Relaxed crystal structures

LiHoS2 (R-3m), relaxed in r2SCAN:
{"group": "R-3m", "cell": {"a": 3.882, "c": 18.484}, "sites": [["Li", "3a", 0, 0, 0], ["Ho", "3b", 0, 0, 0.5], ["S", "6c", 0, 0, 0.2495]]}

LiInO2 (R-3m), relaxed in r2SCAN:
{"group": "R-3m", "cell": {"a": 3.176, "c": 14.965}, "sites": [["Li", "3a", 0, 0, 0], ["In", "3b", 0, 0, 0.5], ["O", "6c", 0, 0, 0.2465]]}

LiHF2 (R-3m), relaxed in r2SCAN:
{"group": "R-3m", "cell": {"a": 2.959, "c": 13.107}, "sites": [["Li", "3a", 0, 0, 0], ["H", "3b", 0, 0, 0.5], ["F", "6c", 0, 0, 0.4134]]}

LiYO2 (R-3m), relaxed in r2SCAN:
{"group": "R-3m", "cell": {"a": 3.474, "c": 17.254}, "sites": [["Li", "3a", 0, 0, 0], ["Y", "3b", 0, 0, 0.5], ["O", "6c", 0, 0, 0.1027]]}
